Relaxed point defects in BeZnSn2As4 (I-4)

Each is one defect in a periodic cell, named by the atoms that it adds and removes. Nearby atoms may have rearranged, and its site needn't be the most stable one. Unless it was free, the lattice is the bulk crystal's, which may come from another functional.

Zr in place of one Sn atom (As24Be6Sn11Zn6Zr), loosely relaxed in r2SCAN:
48
Lattice="2.8652 -8.5957 -5.777 2.8652 8.5957 -5.777 8.5957 -2.8652 5.777" pbc="T T T"
Zn 5.735 -2.876 -8.658
As 4.214 -4.084 -7.15
As 7.275 -1.662 -7.154
As 4.215 1.65 -7.147
Sn 5.721 -5.731 -5.76
Be 8.61 -2.903 -5.784
Zr 5.747 -0.007 -5.786
Sn 11.452 -0.015 -5.765
Sn 5.736 5.731 -5.763
As 4.074 -7.259 -4.39
As 7.381 -4.224 -4.388
As 13.113 -4.22 -4.383
As 4.09 -1.523 -4.417
As 9.799 -1.531 -4.394
As 7.368 1.537 -4.406
As 4.077 4.217 -4.391
Sn 5.74 -8.602 -2.894
Zn 2.868 -5.726 -2.899
Zn 8.598 -5.741 -2.891
Sn 5.729 -2.863 -2.89
Sn 11.459 -2.861 -2.887
Zn 2.864 -0.011 -2.893
Zn 8.599 0.003 -2.893
Sn 5.723 2.864 -2.88
As 10.098 -10.252 -1.375
As 7.098 -6.955 -1.377
As 4.376 -4.514 -1.378
As 10.091 -4.511 -1.383
As 1.363 -1.228 -1.382
As 7.088 -1.213 -1.385
As 4.36 1.217 -1.375
As 10.101 1.221 -1.379
As 7.1 4.5 -1.38
Be 5.76 -5.719 -0.002
Be 11.428 -5.745 -0.007
Sn 8.606 -2.849 0.007
Be 5.734 0.004 -0.016
Be 11.459 0.02 -0.008
Sn 8.6 2.86 0.01
As 10.232 -7.091 1.382
As 6.959 -4.363 1.38
As 4.526 -1.349 1.38
As 10.254 -1.336 1.389
As 6.948 1.345 1.386
Sn 8.592 -5.731 2.884
Zn 5.732 -2.867 2.884
Sn 8.593 -0.005 2.895
Be 8.597 -2.878 5.764

Zr in place of one Sn atom (As24Be6Sn11Zn6Zr, charge +2), loosely relaxed in r2SCAN:
48
Lattice="2.8652 -8.5957 -5.777 2.8652 8.5957 -5.777 8.5957 -2.8652 5.777" pbc="T T T"
Zn 5.837 -2.875 -8.752
Zn 5.744 2.863 -8.641
As 7.335 -1.651 -7.202
As 4.176 1.66 -7.198
As 4.344 -3.971 -7.067
Zr 4.953 -0.781 -6.644
Be 8.646 -2.989 -5.954
Be 2.903 -8.559 -5.745
Sn 5.798 -5.643 -5.623
As 9.73 -1.462 -4.628
As 6.323 0.47 -4.51
As 4.048 4.198 -4.507
As 4.101 -7.198 -4.361
As 13.095 -4.18 -4.384
As 7.496 -4.138 -4.327
As 4.444 -1.175 -4.03
Sn 11.373 -2.685 -3.066
Zn 8.361 -0.164 -3.045
Sn 5.573 2.65 -3.03
Sn 5.761 -8.528 -2.876
Zn 8.719 -5.67 -2.854
Sn 11.462 2.854 -2.839
Sn 5.87 -2.904 -2.708
Zn 2.816 0.1 -2.669
As 7.084 4.345 -1.558
As 9.954 1.157 -1.549
As 7.19 -6.901 -1.378
As 10.154 -10.199 -1.344
As 4.365 -4.529 -1.31
As 10.247 -4.36 -1.337
As 1.344 -1.246 -1.311
As 7.164 -1.229 -1.215
As 4.352 1.266 -1.202
Be 6.094 -5.392 -0.229
Be 11.367 0.035 -0.133
Sn 8.602 2.839 -0.054
Sn 8.692 -8.514 0.017
Be 11.437 -5.746 -0.04
Sn 2.911 -2.819 0.083
Be 5.773 0.041 0.079
Sn 8.735 -2.788 0.159
As 4.557 -1.299 1.448
As 7.005 1.401 1.435
As 10.322 -6.998 1.453
As 7.034 -4.295 1.455
As 10.364 -1.244 1.487
Zn 5.74 -2.823 2.933
Sn 8.647 0.082 2.951

Zr in place of one Sn atom (As24Be6Sn11Zn6Zr, charge +4), loosely relaxed in r2SCAN:
48
Lattice="2.8652 -8.5957 -5.777 2.8652 8.5957 -5.777 8.5957 -2.8652 5.777" pbc="T T T"
Zn 5.846 -2.973 -8.776
Zn 5.729 2.824 -8.623
As 7.342 -1.709 -7.228
As 4.142 1.634 -7.201
As 4.338 -3.961 -7.046
Zr 4.893 -0.87 -6.754
Be 8.63 -3 -5.939
Be 2.936 -8.56 -5.71
Be 2.93 -2.801 -5.706
Sn 5.795 -5.646 -5.615
As 9.721 -1.437 -4.661
As 6.179 0.348 -4.7
As 4.093 4.161 -4.569
As 13.103 -4.186 -4.373
As 4.116 -7.206 -4.341
As 7.498 -4.14 -4.327
As 4.366 -1.232 -4.094
Sn 11.32 -2.697 -3.075
Zn 8.425 -0.157 -2.988
Sn 5.6 2.705 -2.952
Sn 5.773 -8.526 -2.843
Zn 8.718 -5.653 -2.809
Sn 11.476 2.877 -2.839
Sn 5.865 -2.905 -2.711
Zn 2.774 0.123 -2.692
As 7.144 4.387 -1.554
As 9.971 1.19 -1.543
As 7.19 -6.902 -1.358
As 10.17 -10.201 -1.317
As 4.366 -4.537 -1.338
As 10.255 -4.379 -1.308
As 1.352 -1.238 -1.302
As 7.127 -1.194 -1.229
As 4.341 1.249 -1.218
Be 6.095 -5.366 -0.218
Be 11.361 0.019 -0.142
Sn 8.718 -8.484 0.031
Sn 8.61 2.848 -0.021
Sn 2.95 -2.819 0.06
Sn 8.734 -2.756 0.139
Be 5.757 0.072 0.093
As 7.046 -4.276 1.443
As 4.567 -1.294 1.438
As 6.986 1.419 1.447
As 10.341 -6.988 1.474
As 10.34 -1.21 1.481
Zn 5.785 -2.787 2.935
Sn 8.63 0.104 2.982

Zr in place of one Sn atom (As24Be6Sn11Zn6Zr, charge -1, atomic moments summing to 0.6 μB), loosely relaxed in r2SCAN:
48
Lattice="2.8652 -8.5957 -5.777 2.8652 8.5957 -5.777 8.5957 -2.8652 5.777" pbc="T T T"
Zn 5.758 -2.904 -8.664
Sn 8.587 -0.022 -8.67
Zn 5.725 2.859 -8.659
As 7.267 -1.692 -7.157
As 4.233 -4.092 -7.147
As 4.209 1.647 -7.149
Sn 5.736 -5.766 -5.753
Be 2.874 -2.866 -5.796
Be 8.633 -2.846 -5.752
Sn 5.76 -0.01 -5.791
Sn 11.453 0.002 -5.776
Sn 5.696 5.731 -5.779
As 4.05 -7.276 -4.375
As 7.383 -4.195 -4.391
As 13.157 -4.216 -4.362
As 4.085 -1.516 -4.403
As 9.806 -1.495 -4.363
As 7.4 1.522 -4.448
As 4.063 4.183 -4.428
Zn 8.616 -5.733 -2.921
Sn 5.726 -2.866 -2.888
Sn 11.477 -2.864 -2.894
Zn 2.894 0.024 -2.904
Zn 8.572 0.029 -2.895
Zr 5.744 2.855 -2.911
Zn 8.582 5.685 -2.867
As 10.098 -10.263 -1.372
As 7.109 -6.951 -1.427
As 4.378 -4.518 -1.383
As 10.108 -4.513 -1.387
As 1.357 -1.184 -1.417
As 7.077 -1.212 -1.378
As 4.413 1.226 -1.361
As 10.078 1.227 -1.405
As 7.059 4.487 -1.343
Be 5.76 -5.765 -0.063
Be 11.425 0.028 -0.055
Sn 8.594 -2.861 0.002
Be 5.7 -0.044 0.016
Sn 8.6 2.879 0.036
Be 11.463 5.713 -0.013
As 10.251 -7.075 1.377
As 6.938 -4.4 1.361
As 4.513 -1.387 1.408
As 10.248 -1.331 1.366
As 6.941 1.305 1.385
Sn 8.593 -5.725 2.881
Sn 8.596 -0.011 2.901

Zr in place of one Sn atom (As24Be6Sn11Zn6Zr, charge +3, atomic moments summing to 0.6 μB), loosely relaxed in r2SCAN:
48
Lattice="2.8652 -8.5957 -5.777 2.8652 8.5957 -5.777 8.5957 -2.8652 5.777" pbc="T T T"
Zn 5.838 -2.914 -8.763
Zn 5.739 2.844 -8.639
As 7.343 -1.677 -7.222
As 4.165 1.652 -7.199
As 4.339 -3.967 -7.062
Zr 4.947 -0.805 -6.67
Be 8.64 -2.991 -5.944
Be 2.919 -8.564 -5.731
Sn 5.791 -5.641 -5.62
As 9.73 -1.454 -4.638
As 6.282 0.435 -4.569
As 4.069 4.18 -4.534
As 4.108 -7.204 -4.357
As 13.095 -4.185 -4.388
As 7.492 -4.137 -4.329
As 4.425 -1.18 -4.056
Sn 11.355 -2.697 -3.061
Zn 8.383 -0.148 -3.022
Sn 5.587 2.67 -2.986
Sn 5.769 -8.525 -2.867
Zn 8.712 -5.663 -2.837
Sn 11.465 2.86 -2.843
Sn 5.869 -2.902 -2.704
Zn 2.795 0.111 -2.678
As 7.11 4.366 -1.557
As 9.96 1.171 -1.546
As 7.189 -6.903 -1.371
As 10.162 -10.2 -1.331
As 4.364 -4.534 -1.326
As 10.24 -4.369 -1.327
As 1.348 -1.249 -1.311
As 7.149 -1.21 -1.217
As 4.341 1.257 -1.204
Be 6.09 -5.385 -0.225
Be 11.365 0.028 -0.137
Sn 8.7 -8.503 0.023
Be 11.454 -5.731 -0.015
Sn 8.602 2.842 -0.042
Sn 2.93 -2.822 0.072
Be 5.764 0.054 0.087
Sn 8.732 -2.775 0.154
As 7.036 -4.292 1.447
As 4.566 -1.302 1.442
As 6.995 1.408 1.439
As 10.328 -6.999 1.459
As 10.352 -1.23 1.482
Zn 5.766 -2.81 2.938
Sn 8.639 0.09 2.963

Zr in place of one Sn atom (As24Be6Sn11Zn6Zr, charge -2), loosely relaxed in r2SCAN:
48
Lattice="2.8652 -8.5957 -5.777 2.8652 8.5957 -5.777 8.5957 -2.8652 5.777" pbc="T T T"
Sn 8.596 -0.033 -8.659
Zn 5.786 -2.92 -8.642
Zn 5.723 2.849 -8.646
As 4.241 -4.089 -7.137
As 7.318 -1.73 -7.149
As 4.197 1.673 -7.126
Be 2.888 -2.865 -5.79
Sn 5.776 -0.019 -5.798
Sn 5.695 5.729 -5.771
Be 2.87 8.567 -5.787
Sn 5.744 -5.771 -5.71
Be 8.668 -2.841 -5.737
As 7.424 -4.177 -4.375
As 4.086 -1.526 -4.39
As 7.404 1.535 -4.427
As 4.059 4.15 -4.405
As 4.019 -7.317 -4.347
As 13.219 -4.187 -4.317
As 9.812 -1.498 -4.344
Zn 8.622 -5.742 -2.909
Sn 5.739 -2.875 -2.881
Sn 11.498 -2.853 -2.877
Zn 2.914 0.026 -2.891
Zn 8.589 0.04 -2.881
Zr 5.752 2.857 -2.894
Zn 8.578 5.684 -2.861
As 10.114 -10.292 -1.366
As 7.103 -6.944 -1.413
As 4.392 -4.539 -1.381
As 10.125 -4.521 -1.381
As 1.343 -1.164 -1.428
As 7.083 -1.209 -1.378
As 4.437 1.227 -1.353
As 10.096 1.226 -1.389
As 7.049 4.494 -1.342
Be 5.758 -5.773 -0.052
Sn 8.604 -8.599 0.006
Sn 8.601 -2.865 0.016
Be 5.707 -0.054 0.016
Be 11.418 0.03 -0.037
Sn 8.61 2.889 0.079
As 10.275 -7.063 1.385
As 6.926 -4.414 1.369
As 4.535 -1.375 1.412
As 10.261 -1.325 1.383
As 6.92 1.272 1.408
Sn 8.598 -5.727 2.887
Sn 8.597 -0.016 2.921

Zr in place of one Sn atom (As24Be6Sn11Zn6Zr, charge -4), loosely relaxed in r2SCAN:
48
Lattice="2.8652 -8.5957 -5.777 2.8652 8.5957 -5.777 8.5957 -2.8652 5.777" pbc="T T T"
Zn 5.751 -2.894 -8.666
Sn 8.56 -0.003 -8.691
As 4.119 -3.977 -7.197
As 7.298 -1.709 -7.151
As 4.187 1.692 -7.137
Sn 5.762 -5.742 -5.936
Sn 5.763 0.003 -5.782
Sn 5.631 5.679 -5.772
Be 8.653 -2.825 -5.72
As 7.434 1.593 -4.477
As 4.052 -7.247 -4.4
As 7.4 -4.166 -4.391
As 13.222 -4.155 -4.364
As 4.043 -1.527 -4.417
As 9.789 -1.484 -4.314
As 4.037 4.05 -4.286
Zn 2.863 -5.734 -2.896
Zn 8.61 -5.718 -2.944
Sn 5.719 -2.856 -2.914
Sn 11.504 -2.857 -2.888
Zn 2.845 0.013 -2.941
Zn 8.556 0.089 -2.898
Zn 8.573 5.68 -2.862
Zr 5.775 2.789 -2.839
As 7.077 -6.907 -1.453
As 10.124 -10.284 -1.385
As 10.175 -4.57 -1.42
As 4.41 -4.542 -1.408
As 1.3 -1.128 -1.437
As 6.98 -1.099 -1.427
As 4.508 1.047 -1.445
As 10.093 1.227 -1.379
As 7.044 4.511 -1.32
Be 5.775 -5.729 -0.091
Sn 8.563 -2.845 -0.144
Sn 8.575 -8.584 -0.021
Be 11.435 -5.724 -0.006
Be 5.659 -0.101 0.044
Be 0.012 0.025 -0.02
Be 11.401 0.022 -0.011
Sn 8.594 2.889 0.08
As 6.924 -4.367 1.329
As 10.247 -7.04 1.393
As 4.496 -1.401 1.434
As 10.205 -1.326 1.352
As 6.874 1.275 1.376
Sn 8.56 -5.68 2.873
Sn 8.569 0.01 2.886

Zr in place of one Sn atom (As24Be6Sn11Zn6Zr, charge -3, atomic moments summing to 0.6 μB), loosely relaxed in r2SCAN:
48
Lattice="2.8652 -8.5957 -5.777 2.8652 8.5957 -5.777 8.5957 -2.8652 5.777" pbc="T T T"
Sn 8.586 -0.039 -8.661
Zn 5.784 -2.933 -8.648
Zn 5.724 2.844 -8.64
As 4.206 -4.059 -7.146
As 7.305 -1.735 -7.14
As 4.193 1.66 -7.124
Sn 5.747 -5.779 -5.763
Be 2.873 -2.872 -5.782
Sn 5.771 -0.024 -5.773
Sn 11.46 -0.01 -5.762
Sn 5.673 5.698 -5.758
Be 2.873 8.574 -5.783
Be 8.656 -2.854 -5.728
As 7.422 -4.185 -4.368
As 4.067 -1.544 -4.384
As 7.437 1.539 -4.443
As 4.051 4.084 -4.358
As 4.021 -7.312 -4.346
As 13.226 -4.197 -4.329
As 9.794 -1.516 -4.326
Zn 8.622 -5.748 -2.913
Sn 5.736 -2.882 -2.88
Sn 11.503 -2.87 -2.883
Zn 2.894 0.013 -2.894
Zn 8.581 0.034 -2.881
Zr 5.769 2.811 -2.877
Sn 11.451 2.875 -2.885
Zn 8.579 5.673 -2.849
As 10.122 -10.301 -1.367
As 7.098 -6.945 -1.426
As 4.405 -4.555 -1.381
As 10.142 -4.545 -1.385
As 1.329 -1.157 -1.423
As 7.059 -1.189 -1.377
As 4.461 1.154 -1.369
As 10.094 1.209 -1.381
As 7.048 4.494 -1.327
Be 5.775 -5.77 -0.065
Sn 8.596 -2.869 -0.007
Be 5.695 -0.08 0.03
Be 11.413 0.014 -0.028
Sn 8.607 2.878 0.081
As 10.275 -7.061 1.4
As 6.919 -4.417 1.363
As 4.531 -1.392 1.428
As 10.258 -1.327 1.383
As 6.913 1.265 1.404
Sn 8.596 -0.015 2.918
